Relaxed structures: P63/mmc Mg(0001) on P-6m2 NbN(10-11)

8 cells of Mg(0001) on 6 of NbN(10-11), with [1-540] along [11-2-3]; the film is strained by +1.2% and −1.8% in the plane and +0.2% along its normal. The learned potential PET-MAD placed the film on the substrate, for up to three pairs of terminations. DFT then relaxed up to 6 Å on each side of the interface, with the rest of the substrate held and the rest of the film rigid, and the same atoms of each slab alone.

The strained slab of P63/mmc Mg(0001) alone (Mg40), relaxed in r2SCAN+rVV10:
40
Lattice="-2.9481 7.6866 0 -7.3701 -3.8433 0 0 0 24" pbc="T T F"
Mg -5.288 -1.866 6.738
Mg -7.315 0.536 6.738
Mg -4.183 1.017 6.737
Mg -1.05 1.497 6.737
Mg -9.342 2.938 6.737
Mg -6.21 3.419 6.736
Mg -3.077 3.899 6.738
Mg -5.104 6.301 6.739
Mg -6.716 -2.952 9.418
Mg -5.61 -0.07 9.419
Mg -2.478 0.411 9.418
Mg -7.637 2.332 9.418
Mg -4.505 2.813 9.418
Mg -1.372 3.293 9.419
Mg -6.532 5.215 9.419
Mg -3.399 5.695 9.419
Mg -5.282 -1.868 11.998
Mg -7.309 0.535 11.998
Mg -4.177 1.015 11.998
Mg -1.045 1.495 11.998
Mg -9.336 2.937 11.998
Mg -6.204 3.417 11.998
Mg -3.071 3.897 11.998
Mg -5.098 6.3 11.998
Mg -6.724 -2.961 14.598
Mg -5.619 -0.078 14.598
Mg -2.486 0.402 14.598
Mg -7.646 2.324 14.598
Mg -4.513 2.804 14.598
Mg -1.381 3.285 14.598
Mg -6.54 5.206 14.598
Mg -3.408 5.687 14.598
Mg -5.282 -1.868 17.218
Mg -7.309 0.534 17.218
Mg -4.176 1.015 17.218
Mg -1.044 1.495 17.218
Mg -9.335 2.936 17.218
Mg -6.203 3.417 17.218
Mg -3.071 3.897 17.218
Mg -5.098 6.299 17.218
